Relaxed structures from a DFT study of CHC adsorbed on Ir(111) precovered with 3.9 I per nm²

They can include metastable forms and reference structures, such as a clean host or a free molecule. Learned potentials proposed many of the starting structures, and made any amorphous part.

A slab (C2HI4Ir96), relaxed in rev-vdW-DF2 with the first 64 atoms held:
103
Lattice="10.9144 0 0 -5.4572 9.4522 0 0 0 27.5" pbc="T T F"
Ir 1.364 0.788 6
Ir 4.093 0.788 6
Ir 6.822 0.788 6
Ir 9.55 0.788 6
Ir 0 3.151 6
Ir 2.729 3.151 6
Ir 5.457 3.151 6
Ir 8.186 3.151 6
Ir -1.364 5.514 6
Ir 1.364 5.514 6
Ir 4.093 5.514 6
Ir 6.822 5.514 6
Ir -2.729 7.877 6
Ir 0 7.877 6
Ir 2.729 7.877 6
Ir 5.457 7.877 6
Ir 0 0 8.228
Ir 2.729 0 8.228
Ir 5.457 0 8.228
Ir 8.186 0 8.228
Ir -1.364 2.363 8.228
Ir 1.364 2.363 8.228
Ir 4.093 2.363 8.228
Ir 6.822 2.363 8.228
Ir -2.729 4.726 8.228
Ir 0 4.726 8.228
Ir 2.729 4.726 8.228
Ir 5.457 4.726 8.228
Ir -4.093 7.089 8.228
Ir -1.364 7.089 8.228
Ir 1.364 7.089 8.228
Ir 4.093 7.089 8.228
Ir 0 1.575 10.456
Ir 2.729 1.575 10.456
Ir 5.457 1.575 10.456
Ir 8.186 1.575 10.456
Ir -1.364 3.938 10.456
Ir 1.364 3.938 10.456
Ir 4.093 3.938 10.456
Ir 6.822 3.938 10.456
Ir -2.729 6.301 10.456
Ir 0 6.301 10.456
Ir 2.729 6.301 10.456
Ir 5.457 6.301 10.456
Ir -4.093 8.665 10.456
Ir -1.364 8.665 10.456
Ir 1.364 8.665 10.456
Ir 4.093 8.665 10.456
Ir 1.364 0.788 12.684
Ir 4.093 0.788 12.684
Ir 6.822 0.788 12.684
Ir 9.55 0.788 12.684
Ir 0 3.151 12.684
Ir 2.729 3.151 12.684
Ir 5.457 3.151 12.684
Ir 8.186 3.151 12.684
Ir -1.364 5.514 12.684
Ir 1.364 5.514 12.684
Ir 4.093 5.514 12.684
Ir 6.822 5.514 12.684
Ir -2.729 7.877 12.684
Ir 0 7.877 12.684
Ir 2.729 7.877 12.684
Ir 5.457 7.877 12.684
Ir 1.368 2.374 14.919
Ir 4.086 2.356 14.911
Ir 6.842 2.366 14.897
Ir 0 4.718 14.902
Ir 2.743 4.717 14.904
Ir 5.46 4.726 14.863
Ir 8.177 4.709 14.908
Ir -4.085 7.086 14.949
Ir -1.366 7.071 14.894
Ir 1.375 7.08 14.905
Ir 4.095 7.085 14.932
Ir -2.737 9.448 14.887
Ir 5.455 9.444 14.904
Ir 0.008 9.45 14.891
Ir 2.732 9.451 14.887
Ir -1.351 2.366 14.954
Ir -0.001 6.331 17.049
Ir 5.457 1.518 17.051
Ir -0.002 1.596 17.096
Ir 2.78 1.564 17.091
Ir 8.195 1.572 17.106
Ir -1.369 3.922 17.13
Ir 1.383 3.929 17.104
Ir 4.106 3.884 17.143
Ir 6.827 3.882 17.15
Ir -2.708 6.31 17.114
Ir 2.734 6.296 17.089
Ir -4.071 8.631 17.101
Ir -1.338 8.651 17.057
Ir 1.342 8.656 17.104
Ir 4.095 8.654 17.1
Ir 5.464 6.365 17.172
C 5.463 4.999 18.487
C 5.465 3.674 18.801
I 1.419 0.773 19.34
I 8.169 0.003 19.372
I -1.967 5.213 19.49
I 1.92 5.241 19.461
H 5.459 3.088 19.717

A slab (C2HI4Ir96), relaxed in rev-vdW-DF2 with the first 64 atoms held:
103
Lattice="10.9144 0 0 -5.4572 9.4522 0 0 0 27.5" pbc="T T F"
Ir 1.364 0.788 6
Ir 4.093 0.788 6
Ir 6.822 0.788 6
Ir 9.55 0.788 6
Ir 0 3.151 6
Ir 2.729 3.151 6
Ir 5.457 3.151 6
Ir 8.186 3.151 6
Ir -1.364 5.514 6
Ir 1.364 5.514 6
Ir 4.093 5.514 6
Ir 6.822 5.514 6
Ir -2.729 7.877 6
Ir 0 7.877 6
Ir 2.729 7.877 6
Ir 5.457 7.877 6
Ir 0 0 8.228
Ir 2.729 0 8.228
Ir 5.457 0 8.228
Ir 8.186 0 8.228
Ir -1.364 2.363 8.228
Ir 1.364 2.363 8.228
Ir 4.093 2.363 8.228
Ir 6.822 2.363 8.228
Ir -2.729 4.726 8.228
Ir 0 4.726 8.228
Ir 2.729 4.726 8.228
Ir 5.457 4.726 8.228
Ir -4.093 7.089 8.228
Ir -1.364 7.089 8.228
Ir 1.364 7.089 8.228
Ir 4.093 7.089 8.228
Ir 0 1.575 10.456
Ir 2.729 1.575 10.456
Ir 5.457 1.575 10.456
Ir 8.186 1.575 10.456
Ir -1.364 3.938 10.456
Ir 1.364 3.938 10.456
Ir 4.093 3.938 10.456
Ir 6.822 3.938 10.456
Ir -2.729 6.301 10.456
Ir 0 6.301 10.456
Ir 2.729 6.301 10.456
Ir 5.457 6.301 10.456
Ir -4.093 8.665 10.456
Ir -1.364 8.665 10.456
Ir 1.364 8.665 10.456
Ir 4.093 8.665 10.456
Ir 1.364 0.788 12.684
Ir 4.093 0.788 12.684
Ir 6.822 0.788 12.684
Ir 9.55 0.788 12.684
Ir 0 3.151 12.684
Ir 2.729 3.151 12.684
Ir 5.457 3.151 12.684
Ir 8.186 3.151 12.684
Ir -1.364 5.514 12.684
Ir 1.364 5.514 12.684
Ir 4.093 5.514 12.684
Ir 6.822 5.514 12.684
Ir -2.729 7.877 12.684
Ir 0 7.877 12.684
Ir 2.729 7.877 12.684
Ir 5.457 7.877 12.684
Ir -0.001 0.001 14.909
Ir 6.83 2.348 14.945
Ir 1.37 2.351 14.881
Ir 4.098 2.364 14.929
Ir 9.548 2.353 14.912
Ir 0 4.718 14.904
Ir 2.73 4.717 14.902
Ir 5.468 4.712 14.897
Ir 8.185 4.72 14.884
Ir -1.367 7.092 14.903
Ir 1.383 7.086 14.91
Ir 4.098 7.1 14.91
Ir 6.822 7.076 14.917
Ir 0.002 9.45 14.869
Ir 2.72 9.44 14.904
Ir -2.713 9.451 14.906
Ir 0.03 1.566 17.075
Ir 2.727 1.562 17.094
Ir 8.202 1.552 17.11
Ir -1.349 3.934 17.09
Ir 1.358 3.944 17.095
Ir 4.114 3.918 17.084
Ir 6.837 3.919 17.098
Ir -2.724 6.309 17.104
Ir 0.018 6.257 17.051
Ir 2.706 6.301 17.09
Ir 5.488 6.328 17.091
Ir -4.071 8.641 17.064
Ir 4.103 8.656 17.114
Ir 5.467 1.632 17.173
Ir -1.401 8.628 17.186
Ir 1.357 8.603 17.159
C 5.384 0.268 18.495
C -0.011 8.392 18.806
I 4.105 5.53 19.335
I 1.454 2.397 19.376
I -2.672 4.72 19.373
I 8.872 0.348 19.512
H 0.009 7.808 19.723

A slab (C2HI4Ir96), relaxed in rev-vdW-DF2 with the first 64 atoms held:
103
Lattice="10.9144 0 0 -5.4572 9.4522 0 0 0 27.5" pbc="T T F"
Ir 1.364 0.788 6
Ir 4.093 0.788 6
Ir 6.822 0.788 6
Ir 9.55 0.788 6
Ir 0 3.151 6
Ir 2.729 3.151 6
Ir 5.457 3.151 6
Ir 8.186 3.151 6
Ir -1.364 5.514 6
Ir 1.364 5.514 6
Ir 4.093 5.514 6
Ir 6.822 5.514 6
Ir -2.729 7.877 6
Ir 0 7.877 6
Ir 2.729 7.877 6
Ir 5.457 7.877 6
Ir 0 0 8.228
Ir 2.729 0 8.228
Ir 5.457 0 8.228
Ir 8.186 0 8.228
Ir -1.364 2.363 8.228
Ir 1.364 2.363 8.228
Ir 4.093 2.363 8.228
Ir 6.822 2.363 8.228
Ir -2.729 4.726 8.228
Ir 0 4.726 8.228
Ir 2.729 4.726 8.228
Ir 5.457 4.726 8.228
Ir -4.093 7.089 8.228
Ir -1.364 7.089 8.228
Ir 1.364 7.089 8.228
Ir 4.093 7.089 8.228
Ir 0 1.575 10.456
Ir 2.729 1.575 10.456
Ir 5.457 1.575 10.456
Ir 8.186 1.575 10.456
Ir -1.364 3.938 10.456
Ir 1.364 3.938 10.456
Ir 4.093 3.938 10.456
Ir 6.822 3.938 10.456
Ir -2.729 6.301 10.456
Ir 0 6.301 10.456
Ir 2.729 6.301 10.456
Ir 5.457 6.301 10.456
Ir -4.093 8.665 10.456
Ir -1.364 8.665 10.456
Ir 1.364 8.665 10.456
Ir 4.093 8.665 10.456
Ir 1.364 0.788 12.684
Ir 4.093 0.788 12.684
Ir 6.822 0.788 12.684
Ir 9.55 0.788 12.684
Ir 0 3.151 12.684
Ir 2.729 3.151 12.684
Ir 5.457 3.151 12.684
Ir 8.186 3.151 12.684
Ir -1.364 5.514 12.684
Ir 1.364 5.514 12.684
Ir 4.093 5.514 12.684
Ir 6.822 5.514 12.684
Ir -2.729 7.877 12.684
Ir 0 7.877 12.684
Ir 2.729 7.877 12.684
Ir 5.457 7.877 12.684
Ir 2.737 0.004 14.906
Ir 8.181 0.008 14.918
Ir 1.367 2.359 14.882
Ir 4.096 2.368 14.928
Ir 6.817 2.353 14.904
Ir 9.551 2.352 14.902
Ir -2.726 4.74 14.915
Ir -0.012 4.725 14.916
Ir 2.723 4.723 14.906
Ir 5.473 4.713 14.906
Ir -1.364 7.112 14.912
Ir 1.382 7.087 14.914
Ir 4.098 7.086 14.876
Ir 6.819 7.086 14.912
Ir -5.442 9.449 14.93
Ir -0.003 9.448 14.874
Ir 0.002 1.548 17.1
Ir 8.209 1.539 17.091
Ir 2.702 1.597 17.075
Ir 1.345 3.948 17.095
Ir 4.103 3.914 17.086
Ir 6.806 3.936 17.078
Ir -1.34 3.97 17.09
Ir -2.71 6.312 17.11
Ir 0.007 6.278 17.065
Ir 2.705 6.302 17.098
Ir 5.467 6.307 17.069
Ir -4.105 8.646 17.122
Ir 4.109 8.663 17.068
Ir 5.438 1.596 17.177
Ir 1.472 8.608 17.172
Ir -1.328 8.68 17.166
C 0.308 9.239 18.521
C 4.699 0.559 18.844
I 8.158 3.159 19.329
I 4.024 5.474 19.348
I 1.302 2.368 19.395
I -3.343 7.485 19.513
H 4.155 0.814 19.75
